Relaxed structures from a DFT study of these cases:
- an O vacancy with added 2 H near the interface of nitrided SiO2 on the polar faces of 4H-SiC
- an O vacancy near the interface of nitrided SiO2 on the polar faces of 4H-SiC

They can include metastable forms and reference structures, such as a clean host or a free molecule. Learned potentials proposed many of the starting structures, and made any amorphous part.

A periodic cell (C83H5N13O61Si122, charge +4), relaxed in r2SCAN:
284
Lattice="11.0972 0 0 -0.4268 11.089 0 -0.4669 -0.38 26.8402" pbc="T T T"
C 7.98 0.683 0.547
C 2.028 2.053 0.709
C 6.344 6.517 0.742
C 3.29 7.283 0.69
C 0.214 7.941 0.686
C 10.126 2.928 0.789
N 5.006 1.372 0.921
C 1.213 5.051 0.855
N 8.376 8.78 0.88
N 5.406 9.559 0.861
N 2.452 10.245 0.931
N 10.544 10.965 0.886
N 7.1 3.599 0.954
N 4.195 4.279 0.959
N 9.255 5.819 0.998
Si 9.733 1.125 1.305
Si 5.029 7.848 1.28
Si 1.997 8.546 1.326
Si 10.048 9.281 1.288
Si 7.101 9.991 1.257
Si 1.579 0.317 1.354
Si 6.675 1.899 1.353
Si 3.76 2.585 1.356
Si 0.764 3.327 1.419
Si 8.779 4.132 1.424
Si 5.845 4.772 1.416
Si 2.945 5.508 1.416
Si 8.053 7.071 1.396
Si 4.14 10.752 1.357
Si -0.155 6.244 1.464
C 1.581 0.374 3.246
C 9.686 1.128 3.21
C 6.714 1.853 3.241
C 4.998 7.769 3.197
C 1.998 8.493 3.226
C 10.13 9.235 3.206
C 7.132 10.023 3.185
C 4.145 10.729 3.247
C 3.716 2.588 3.255
C 0.748 3.329 3.288
C 8.835 4.083 3.294
C 5.861 4.825 3.289
C 2.886 5.559 3.288
C -0.115 6.283 3.316
C 7.984 7.052 3.274
Si 8.842 10.481 3.836
Si 6.279 0.135 3.869
Si 3.291 0.866 3.881
Si 0.304 1.6 3.874
Si 8.411 2.349 3.879
Si 5.43 3.088 3.886
Si 2.457 3.825 3.901
Si 10.551 4.557 3.912
Si 7.561 5.325 3.908
Si 4.588 6.058 3.891
Si 1.597 6.783 3.897
Si 9.695 7.535 3.894
Si 6.703 8.292 3.85
Si 3.714 9.002 3.854
Si 0.727 9.734 3.863
C 6.282 0.135 5.78
C 3.296 0.871 5.785
C 0.306 1.605 5.776
C 8.418 2.349 5.782
C 5.438 3.092 5.785
C 2.453 3.832 5.795
C 10.555 4.566 5.801
C 7.564 5.322 5.799
C 4.587 6.061 5.789
C 1.595 6.789 5.795
C 9.695 7.535 5.79
C 6.702 8.28 5.768
C 3.718 9.002 5.772
C 0.733 9.734 5.771
C 8.842 10.478 5.753
Si 1.589 0.368 6.382
Si 9.697 1.108 6.375
Si 6.712 1.858 6.395
Si 3.734 2.598 6.394
Si 0.743 3.333 6.391
Si 8.84 4.083 6.387
Si 5.858 4.823 6.401
Si 2.883 5.561 6.398
Si -0.12 6.303 6.392
Si 7.985 7.049 6.398
Si 5.001 7.782 6.4
Si 2.015 8.512 6.405
Si 10.125 9.256 6.394
Si 7.135 9.996 6.388
Si 4.147 10.727 6.395
C 1.594 0.367 8.281
C 9.698 1.107 8.276
C 6.714 1.862 8.309
C 3.742 2.603 8.291
C 0.746 3.338 8.292
C 8.836 4.091 8.282
C 5.856 4.822 8.31
C 2.887 5.563 8.293
C -0.123 6.311 8.286
C 7.989 7.047 8.311
C 5.002 7.778 8.309
C 2.016 8.513 8.32
C 10.128 9.261 8.309
C 7.136 9.994 8.304
C 4.149 10.727 8.313
Si 10.107 2.842 8.843
Si -0.105 -0.104 8.91
Si 7.995 0.627 8.906
Si 5.003 1.366 8.917
Si 2.044 2.081 8.874
Si 7.137 3.595 8.906
Si 4.151 4.328 8.927
Si 1.173 5.097 8.874
Si 9.278 5.812 8.903
Si 6.281 6.549 8.925
Si 3.298 7.281 8.937
Si 0.305 8.024 8.933
Si 8.422 8.772 8.922
Si 5.428 9.495 8.93
Si 2.44 10.236 8.939
C 10.099 2.845 10.721
C -0.095 -0.092 10.848
C 7.998 0.633 10.84
C 4.997 1.366 10.848
C 2.055 2.074 10.754
C 7.146 3.599 10.839
C 1.175 5.11 10.752
C 9.285 5.817 10.836
C 6.288 6.547 10.844
C 8.427 8.781 10.844
C 4.155 4.33 10.859
C 3.292 7.274 10.862
C 0.295 8.023 10.863
C 5.426 9.486 10.855
C 2.436 10.234 10.874
Si 0.752 3.343 11.148
Si 9.725 1.146 11.377
Si 6.7 1.868 11.388
Si 8.878 4.088 11.366
Si 7.997 7.053 11.424
Si 7.128 9.992 11.439
Si 1.609 0.403 11.491
Si 3.71 2.608 11.453
Si 5.864 4.83 11.454
Si 2.853 5.55 11.471
Si -0.1 6.285 11.473
Si 4.994 7.752 11.478
Si 2.003 8.498 11.478
Si 10.136 9.281 11.457
Si 4.15 10.722 11.457
C 0.745 3.335 12.883
C 8.014 7.057 13.326
C 9.745 1.179 13.388
C 6.681 1.876 13.362
C 3.7 2.616 13.387
C 8.917 4.085 13.4
C 5.903 4.834 13.411
C 2.83 5.511 13.425
C 4.982 7.722 13.422
C 1.991 8.491 13.379
C 10.136 9.322 13.388
C 7.13 10.003 13.365
C 4.157 10.715 13.377
C 1.607 0.427 13.506
C -0.113 6.262 13.454
Si 8.413 2.376 13.596
Si 6.272 0.127 13.942
Si 0.405 1.859 13.925
Si 2.231 3.753 13.891
Si -0.328 4.403 13.917
Si 7.636 5.346 13.868
Si 9.705 7.59 13.942
Si 3.701 8.978 13.941
Si 8.825 10.537 13.912
Si 3.347 0.892 14.015
Si 5.406 3.141 13.997
Si 4.536 5.976 14.047
Si 6.7 8.253 13.979
Si 1.585 6.745 14.086
Si 0.754 9.752 14.063
C 0.76 3.321 15.218
H 6.721 8.254 15.467
O 7.928 5.479 15.63
O 3.544 8.931 15.577
O 8.604 10.79 15.593
O 3.667 0.968 15.652
O 4.515 5.661 15.701
N 9.52 7.831 15.658
N 6.325 0.403 15.762
N 5.41 3.102 15.776
N 0.797 9.439 15.811
N 1.657 6.802 15.877
Si 5.038 1.49 16.34
H 0.754 3.298 16.308
H 7.197 5.257 16.306
Si 2.181 8.442 16.304
Si 7.863 0.43 16.363
Si 9.073 6.445 16.512
Si 4.956 4.485 16.732
O 10.357 5.467 16.719
Si -0.548 8.804 16.673
Si 0.65 6.264 17.194
O 8.346 1.454 17.458
O 6.241 5.198 17.535
O -0.001 7.678 17.714
O 9.817 9.755 17.742
O 8.174 6.871 17.753
O 3.974 3.949 17.916
O 2.571 8.443 17.853
O 4.933 1.525 17.951
H 7.878 1.765 18.249
Si 6.863 6.362 18.549
O 1.178 5.66 18.614
Si 4.009 2.578 18.825
O 5.865 7.611 18.796
O 0.229 0.721 18.851
O 2.526 1.987 19.024
Si 9.984 10.505 19.156
Si 2.355 8.849 19.392
O 1.995 10.426 19.406
O 8.438 10.754 19.496
Si 1.67 0.766 19.615
O 5.916 10.238 19.677
O 7.427 5.723 19.893
Si 5.376 8.688 19.914
O 10.111 6.17 20.049
Si 0.652 6.347 20.04
O 1.291 7.854 20.088
O 3.799 8.681 20.097
Si 7.555 0.003 20.304
O 7.473 1.621 20.253
O 4.687 2.778 20.255
O -0.503 9.841 20.528
Si 8.805 5.503 20.747
O 8.927 3.87 20.856
O 1.314 0.863 21.204
O 6.073 8.283 21.31
Si 7.92 2.745 21.411
O 1.159 5.64 21.395
Si 5.134 2.617 21.801
Si 0.137 10.637 21.827
O 6.55 3.414 21.931
O 7.433 10.515 21.906
O 5.52 1.076 22.201
O 8.568 6.165 22.178
O 8.656 1.841 22.533
Si 6.525 9.146 22.578
O 10.393 -0.091 22.758
O 3.973 3.08 22.775
O 1.185 9.872 22.777
Si 8.906 0.341 23.031
Si 1.281 5.773 23.01
O 2.322 6.931 23.43
O 7.553 8.285 23.393
O 5.354 9.859 23.36
O 1.844 4.368 23.541
Si 7.783 6.667 23.486
Si 5.234 0.28 23.604
O 6.397 5.856 23.614
O 3.657 0.211 23.746
O -0.12 6.093 23.729
Si 3.19 3.674 24.064
Si 1.986 10.347 24.128
O 8.35 -0.124 24.451
O 4.576 7.366 24.641
O 4.239 4.708 24.726
Si 5.301 5.922 24.806
O 8.648 6.55 24.807
Si 2.974 7.534 24.778
O 6.03 0.93 24.861
O 2.555 9.072 24.901
O 1.484 0.145 25.085
O 2.67 2.535 25.081
Si 10.128 6.026 25.112
O -0.043 2.159 25.184
O 8.318 2.248 25.295
O 9.929 4.442 25.438
Si 7.523 0.833 25.547
Si 1.43 1.658 25.683
Si 9.738 2.881 25.819
O 2.548 6.7 26.105
O -0.275 7.123 26.116
O 6.133 5.914 26.178
H 0.792 4.677 26.604

A periodic cell (C83H5N13O61Si122, charge +2), relaxed in r2SCAN:
284
Lattice="11.0972 0 0 -0.4268 11.089 0 -0.4669 -0.38 26.8402" pbc="T T T"
C 7.976 0.676 0.546
C 2.021 2.05 0.713
C 6.335 6.511 0.746
C 3.28 7.277 0.699
C 0.204 7.936 0.695
C 10.119 2.926 0.794
N 4.999 1.365 0.924
C 1.205 5.046 0.858
N 8.37 8.773 0.885
N 5.399 9.552 0.865
N 2.445 10.238 0.936
N 10.537 10.959 0.889
N 7.093 3.593 0.959
N 4.188 4.274 0.962
N 9.246 5.814 1.003
Si 9.726 1.119 1.312
Si 5.021 7.841 1.289
Si 1.989 8.54 1.338
Si 10.041 9.276 1.301
Si 7.095 9.984 1.266
Si 1.573 0.311 1.362
Si 6.67 1.892 1.359
Si 3.755 2.579 1.366
Si 0.756 3.322 1.428
Si 8.771 4.126 1.436
Si 5.838 4.766 1.425
Si 2.937 5.502 1.425
Si 8.044 7.064 1.406
Si 4.134 10.745 1.367
Si -0.163 6.238 1.473
C 1.576 0.366 3.249
C 9.68 1.12 3.212
C 6.709 1.843 3.243
C 4.991 7.76 3.201
C 1.991 8.485 3.232
C 10.124 9.227 3.211
C 7.126 10.014 3.189
C 3.711 2.58 3.259
C 0.742 3.321 3.292
C 8.829 4.075 3.299
C 5.855 4.817 3.293
C 2.879 5.551 3.292
C -0.121 6.274 3.321
C 7.978 7.044 3.279
C 4.14 10.72 3.251
Si 8.836 10.473 3.848
Si 6.274 0.126 3.881
Si 3.286 0.857 3.892
Si 0.298 1.591 3.885
Si 8.406 2.34 3.89
Si 5.425 3.079 3.897
Si 2.451 3.816 3.913
Si 10.545 4.548 3.925
Si 7.555 5.316 3.921
Si 4.582 6.049 3.903
Si 1.59 6.774 3.909
Si 9.688 7.526 3.907
Si 6.698 8.283 3.863
Si 3.709 8.993 3.867
Si 0.721 9.726 3.875
C 6.279 0.124 5.783
C 3.293 0.86 5.787
C 0.302 1.593 5.778
C 8.414 2.337 5.785
C 5.435 3.081 5.788
C 2.449 3.82 5.797
C 10.55 4.555 5.804
C 7.559 5.311 5.804
C 4.582 6.049 5.793
C 1.589 6.777 5.801
C 9.69 7.523 5.795
C 6.698 8.268 5.773
C 3.714 8.99 5.775
C 0.729 9.723 5.774
C 8.838 10.467 5.756
Si 1.585 0.357 6.396
Si 9.693 1.097 6.393
Si 6.709 1.846 6.414
Si 3.73 2.587 6.407
Si 0.738 3.321 6.406
Si 8.835 4.071 6.405
Si 5.855 4.81 6.419
Si 2.878 5.549 6.412
Si -0.126 6.29 6.409
Si 7.982 7.036 6.417
Si 4.998 7.77 6.415
Si 2.011 8.5 6.419
Si 10.12 9.244 6.409
Si 7.132 9.985 6.405
Si 4.144 10.715 6.41
C 1.593 0.352 8.281
C 9.696 1.093 8.277
C 6.712 1.849 8.31
C 3.738 2.59 8.291
C 0.741 3.324 8.293
C 8.832 4.076 8.283
C 5.854 4.808 8.314
C 2.884 5.549 8.296
C -0.128 6.295 8.292
C 7.989 7.031 8.318
C 5 7.765 8.313
C 2.013 8.499 8.323
C 10.125 9.246 8.309
C 7.135 9.98 8.305
C 4.147 10.713 8.312
Si -0.107 -0.118 8.928
Si 7.993 0.615 8.932
Si 5.002 1.351 8.935
Si 2.04 2.067 8.885
Si 10.099 2.828 8.866
Si 7.139 3.579 8.934
Si 4.15 4.313 8.942
Si 1.17 5.081 8.887
Si 9.274 5.789 8.933
Si 6.28 6.534 8.941
Si 0.301 8.009 8.947
Si 8.419 8.759 8.94
Si 5.429 9.483 8.946
Si 3.296 7.266 8.951
Si 2.44 10.223 8.952
C 10.095 2.828 10.723
C -0.094 -0.109 10.837
C 7.998 0.62 10.837
C 4.998 1.351 10.836
C 2.052 2.059 10.754
C 7.147 3.584 10.841
C 1.174 5.093 10.755
C 6.287 6.532 10.847
C 8.427 8.764 10.848
C 4.154 4.314 10.862
C 9.28 5.783 10.852
C 3.293 7.258 10.866
C 0.294 8.004 10.865
C 5.429 9.473 10.858
C 2.44 10.217 10.875
Si 0.741 3.323 11.156
Si 9.723 1.134 11.425
Si 6.705 1.856 11.437
Si 8.873 4.043 11.45
Si 8.001 7.033 11.437
Si 1.605 0.383 11.496
Si 3.713 2.584 11.46
Si 5.87 4.809 11.465
Si 2.853 5.529 11.481
Si -0.107 6.264 11.483
Si 4.998 7.742 11.49
Si 2.002 8.483 11.486
Si 10.136 9.272 11.467
Si 7.135 9.989 11.466
Si 4.157 10.714 11.472
C 0.74 3.319 12.886
C 9.754 1.159 13.31
C 6.672 1.866 13.302
C 8.014 7.036 13.332
C 3.695 2.6 13.385
C 8.905 4.029 13.427
C 5.903 4.82 13.409
C 2.831 5.491 13.43
C 4.987 7.71 13.422
C 1.993 8.472 13.382
C 10.141 9.301 13.385
C 7.139 9.999 13.372
C 4.162 10.697 13.382
C 1.617 0.408 13.504
C -0.114 6.241 13.456
Si 0.373 1.821 13.896
Si 2.223 3.724 13.893
Si -0.358 4.371 13.916
Si 7.651 5.309 13.868
Si 9.705 7.576 13.936
Si 3.708 8.97 13.94
Si 8.848 10.555 13.943
Si 6.281 0.151 13.978
Si 3.361 0.874 14.027
Si 8.399 2.287 13.978
Si 5.423 3.105 13.981
Si 4.545 5.962 14.043
Si 6.71 8.258 13.987
Si 1.583 6.724 14.08
Si 0.75 9.738 14.055
C 0.743 3.29 15.212
H 6.72 8.224 15.473
O 7.924 5.466 15.641
O 3.537 8.91 15.576
O 8.652 10.852 15.576
N 6.41 0.476 15.737
O 3.703 0.957 15.654
O 4.52 5.676 15.702
N 9.524 7.809 15.656
N 5.404 3.111 15.766
N 0.788 9.43 15.811
N 1.65 6.789 15.878
Si 8.064 1.029 15.964
Si 5.115 1.459 16.323
H 0.746 3.265 16.303
H 7.199 5.229 16.312
Si 2.17 8.433 16.293
Si 9.066 6.428 16.505
Si 4.957 4.478 16.712
O 10.35 5.452 16.738
Si -0.567 8.803 16.666
Si 0.641 6.262 17.188
O 8.208 1.55 17.497
O 6.23 5.201 17.543
O -0.002 7.676 17.713
H 9.028 1.982 17.753
O 8.188 6.852 17.765
O 2.562 8.441 17.846
O 9.813 9.731 17.764
O 4.921 1.525 17.937
O 3.972 3.966 17.91
Si 6.857 6.365 18.532
O 1.165 5.662 18.621
O 0.251 0.726 18.819
Si 4.026 2.583 18.793
O 5.87 7.625 18.774
O 2.533 2.007 19.025
Si 9.994 10.517 19.139
Si 2.367 8.856 19.378
O 2.009 10.434 19.412
O 8.924 -0.214 19.542
Si 1.687 0.777 19.595
O 5.936 10.262 19.645
O 7.408 5.755 19.904
Si 5.396 8.719 19.873
Si 0.645 6.365 20.033
O 10.102 6.193 20.065
O 1.312 7.86 20.097
O 3.818 8.703 20.077
Si 7.549 0.082 20.229
O 4.672 2.802 20.248
O 7.404 1.671 20.324
O -0.485 9.847 20.512
Si 8.784 5.535 20.749
O 8.9 3.906 20.895
O 1.313 0.88 21.185
O 6.087 8.312 21.279
Si 7.882 2.781 21.439
O 1.143 5.653 21.398
Si 5.107 2.643 21.79
Si 0.127 10.66 21.805
O 7.418 10.56 21.878
O 6.513 3.45 21.977
O 5.473 1.105 22.215
O 8.554 6.209 22.18
Si 6.532 9.195 22.533
O 8.641 1.889 22.567
O 10.378 -0.055 22.726
O 3.931 3.104 22.758
O 1.163 9.897 22.778
Si 8.885 0.368 22.997
Si 1.258 5.784 23.009
O 5.343 9.874 23.331
O 2.305 6.934 23.438
O 7.539 8.331 23.381
Si 7.765 6.715 23.48
Si 5.221 0.288 23.601
O 1.812 4.382 23.56
O 6.377 5.905 23.616
O -0.141 6.107 23.733
O 3.647 0.206 23.78
Si 3.17 3.689 24.057
Si 1.96 10.356 24.132
O 8.352 -0.105 24.431
O 4.224 4.726 24.713
O 4.549 7.385 24.669
Si 5.284 5.943 24.808
O 8.629 6.582 24.804
Si 2.945 7.538 24.791
O 6.023 0.923 24.865
O 2.504 9.07 24.909
O 1.462 0.159 25.088
O 2.659 2.549 25.082
Si 10.101 6.038 25.113
O -0.049 2.184 25.192
O 8.303 2.255 25.312
O 9.896 4.454 25.438
Si 7.521 0.828 25.541
Si 1.421 1.67 25.689
Si 9.723 2.891 25.826
O 2.524 6.698 26.113
O -0.292 7.124 26.122
O 6.117 5.912 26.179
H 0.781 4.675 26.607

A periodic cell (C83H5N13O61Si122, charge +2), relaxed in r2SCAN:
284
Lattice="11.0972 0 0 -0.4268 11.089 0 -0.4669 -0.38 26.8402" pbc="T T T"
C 7.985 0.699 0.542
C 2.025 2.058 0.722
C 3.286 7.289 0.705
C 0.208 7.949 0.705
C 10.126 2.941 0.803
C 6.34 6.515 0.766
N 5.005 1.373 0.932
C 1.212 5.056 0.871
N 8.375 8.783 0.898
N 5.405 9.562 0.875
N 2.449 10.246 0.949
N 10.543 10.968 0.905
N 7.095 3.604 0.979
N 4.192 4.281 0.98
N 9.25 5.822 1.018
Si 9.729 1.133 1.311
Si 5.027 7.85 1.292
Si 1.994 8.548 1.344
Si 10.046 9.287 1.308
Si 7.103 10.002 1.26
Si 1.576 0.32 1.367
Si 6.679 1.899 1.357
Si 3.758 2.585 1.37
Si 0.762 3.33 1.434
Si 8.775 4.134 1.442
Si 5.841 4.773 1.442
Si 2.943 5.512 1.432
Si 8.049 7.074 1.415
Si 4.139 10.754 1.37
Si -0.159 6.247 1.478
C 9.683 1.128 3.221
C 4.994 7.767 3.211
C 1.994 8.492 3.243
C 10.126 9.234 3.224
C 7.13 10.023 3.195
C 1.579 0.372 3.26
C 6.711 1.849 3.252
C 3.714 2.585 3.27
C 0.746 3.328 3.303
C 8.832 4.082 3.311
C 5.857 4.822 3.312
C 2.882 5.558 3.304
C -0.119 6.281 3.331
C 7.981 7.051 3.292
C 4.143 10.727 3.26
Si 6.277 0.133 3.884
Si 3.288 0.862 3.898
Si 0.3 1.598 3.89
Si 8.408 2.346 3.895
Si 5.428 3.082 3.904
Si 2.454 3.822 3.919
Si 10.548 4.554 3.931
Si 7.558 5.322 3.929
Si 4.584 6.056 3.911
Si 1.592 6.78 3.916
Si 9.691 7.532 3.914
Si 6.701 8.291 3.867
Si 3.711 8.999 3.871
Si 0.723 9.732 3.881
Si 8.838 10.481 3.852
C 6.278 0.127 5.793
C 3.292 0.863 5.799
C 0.302 1.596 5.79
C 8.414 2.34 5.796
C 5.435 3.082 5.801
C 2.449 3.823 5.809
C 10.551 4.558 5.816
C 7.56 5.314 5.816
C 4.582 6.053 5.805
C 1.59 6.78 5.811
C 9.691 7.527 5.806
C 6.698 8.272 5.783
C 3.714 8.994 5.785
C 0.729 9.727 5.786
C 8.838 10.47 5.767
Si 1.584 0.36 6.403
Si 9.692 1.099 6.398
Si 6.709 1.848 6.419
Si 3.73 2.589 6.414
Si 0.738 3.323 6.413
Si 8.836 4.072 6.411
Si 5.855 4.813 6.423
Si 2.878 5.552 6.418
Si -0.126 6.293 6.416
Si 7.982 7.039 6.422
Si 4.997 7.774 6.42
Si 2.01 8.503 6.425
Si 10.12 9.248 6.415
Si 7.131 9.988 6.409
Si 4.144 10.718 6.415
C 1.589 0.353 8.296
C 9.694 1.091 8.29
C 6.71 1.848 8.323
C 3.736 2.59 8.305
C 0.74 3.322 8.307
C 8.831 4.074 8.295
C 5.853 4.808 8.324
C 2.881 5.549 8.307
C -0.13 6.294 8.303
C 7.987 7.031 8.327
C 4.997 7.766 8.323
C 2.01 8.498 8.334
C 10.123 9.247 8.321
C 7.132 9.98 8.317
C 4.144 10.714 8.325
Si -0.111 -0.119 8.938
Si 7.992 0.613 8.937
Si 5 1.352 8.941
Si 2.038 2.066 8.895
Si 10.097 2.824 8.875
Si 7.136 3.578 8.938
Si 4.148 4.314 8.946
Si 1.167 5.08 8.896
Si 9.271 5.788 8.94
Si 6.277 6.535 8.945
Si 8.417 8.757 8.945
Si 3.292 7.266 8.957
Si 0.296 8.007 8.954
Si 5.425 9.483 8.951
Si 2.434 10.221 8.958
C 10.091 2.819 10.738
C 2.05 2.055 10.772
C 1.168 5.087 10.768
C -0.101 -0.113 10.859
C 7.996 0.615 10.852
C 4.995 1.35 10.855
C 7.143 3.579 10.852
C 4.152 4.315 10.87
C 9.273 5.776 10.861
C 6.282 6.533 10.853
C 3.286 7.255 10.875
C 0.286 7.998 10.875
C 8.422 8.76 10.855
C 5.421 9.472 10.869
C 2.43 10.212 10.886
Si 0.736 3.32 11.168
Si 9.718 1.128 11.44
Si 6.708 1.851 11.434
Si 7.996 7.028 11.448
Si 1.599 0.377 11.508
Si 3.71 2.59 11.46
Si 8.868 4.037 11.456
Si 5.871 4.814 11.468
Si 2.846 5.528 11.488
Si -0.116 6.257 11.494
Si 4.991 7.737 11.495
Si 1.99 8.475 11.495
Si 10.129 9.26 11.48
Si 7.129 9.979 11.465
Si 4.143 10.708 11.472
C 0.734 3.308 12.9
C 6.676 1.852 13.329
C 8.005 7.035 13.327
C 9.746 1.14 13.357
C 3.692 2.605 13.414
C 8.9 4.012 13.424
C 5.909 4.821 13.408
C 2.826 5.487 13.438
C 4.977 7.707 13.43
C 1.975 8.461 13.391
C 10.132 9.285 13.403
C 7.127 9.989 13.377
C 4.138 10.692 13.391
C 1.606 0.4 13.527
C -0.127 6.227 13.461
Si 6.253 0.12 13.95
Si 0.377 1.819 13.923
Si 5.423 3.116 13.907
Si 2.207 3.734 13.909
Si -0.368 4.366 13.929
Si 7.669 5.318 13.947
Si 3.685 8.953 13.949
Si 8.841 10.518 13.945
Si 3.341 0.875 14.025
Si 8.408 2.291 13.962
Si 4.544 5.958 14.04
Si 9.689 7.558 13.968
Si 6.706 8.238 13.996
Si 1.564 6.71 14.096
Si 0.736 9.719 14.088
C 0.742 3.287 15.228
H 6.71 8.232 15.479
O 7.925 5.413 15.587
O 3.5 8.919 15.578
O 8.614 10.784 15.605
N 6.358 0.421 15.739
O 3.677 1.03 15.667
O 4.522 5.665 15.701
N 9.507 7.759 15.683
N 5.559 3.126 15.822
N 0.758 9.4 15.838
H 6.581 3.17 15.94
N 1.626 6.757 15.881
Si 8.007 0.906 15.959
H 0.748 3.269 16.319
Si 2.145 8.393 16.307
Si 5.087 1.393 16.354
Si 8.975 6.318 16.453
O 10.331 5.425 16.746
Si -0.601 8.749 16.706
Si 4.967 4.593 16.809
Si 0.605 6.231 17.207
O 8.011 1.197 17.69
O 0.029 7.665 17.744
O 3.866 3.899 17.779
O 6.091 5.195 17.789
O 8.193 6.792 17.757
O 2.617 8.34 17.832
O 9.783 9.688 17.814
H 8.608 1.923 17.944
O 4.96 1.545 17.953
O 1.154 5.643 18.637
Si 6.854 6.422 18.559
O 5.897 7.727 18.633
O 0.205 0.71 18.824
Si 3.964 2.589 18.763
O 2.495 1.962 18.882
O 5.98 10.419 19.111
O 1.959 10.401 19.235
Si 10.002 10.473 19.198
Si 7.558 0.424 19.288
Si 2.43 8.857 19.337
Si 1.68 0.74 19.52
O 8.943 -0.224 19.639
Si 5.491 8.915 19.661
O 7.407 5.929 19.979
O 3.918 8.902 19.971
O 7.396 1.803 20.064
O 10.125 6.251 20.107
Si 0.672 6.382 20.052
O 1.417 7.85 20.104
O 4.564 2.834 20.219
O -0.443 9.857 20.567
O 8.877 3.922 20.746
Si 8.794 5.563 20.753
O 6.258 8.604 21.024
O 1.449 0.859 21.122
Si 7.88 2.778 21.322
O 1.166 5.663 21.413
Si 5.084 2.654 21.752
O 6.501 3.447 21.842
Si 0.197 10.718 21.829
O 5.451 1.117 22.136
O 7.635 10.495 22.078
O 8.594 6.065 22.254
Si 6.646 9.27 22.436
O 8.606 1.899 22.457
O 10.526 0.173 22.74
O 3.95 3.144 22.756
O 1.226 9.927 22.788
Si 8.962 0.397 22.983
Si 1.277 5.801 23.025
O 5.357 9.85 23.204
O 7.383 8.179 23.312
O 2.344 6.935 23.446
Si 5.282 0.261 23.517
Si 7.736 6.625 23.49
O 1.811 4.388 23.571
O 6.392 5.744 23.665
O -0.114 6.155 23.747
O 3.714 0.224 23.804
Si 3.168 3.687 24.063
Si 2.027 10.374 24.144
O 8.588 0.03 24.523
O 4.589 7.346 24.691
O 6.124 0.889 24.767
O 4.2 4.705 24.775
Si 5.294 5.89 24.837
O 8.627 6.599 24.815
Si 2.989 7.542 24.795
O 2.569 9.079 24.913
O 1.506 0.155 25.107
O 2.654 2.544 25.079
Si 10.108 6.074 25.111
O -0.052 2.187 25.211
O 8.272 2.367 25.339
Si 7.588 0.875 25.512
O 9.945 4.488 25.454
Si 1.421 1.667 25.689
Si 9.729 2.927 25.828
O 2.528 6.719 26.122
O -0.29 7.152 26.135
O 6.129 5.878 26.211
H 0.785 4.685 26.62
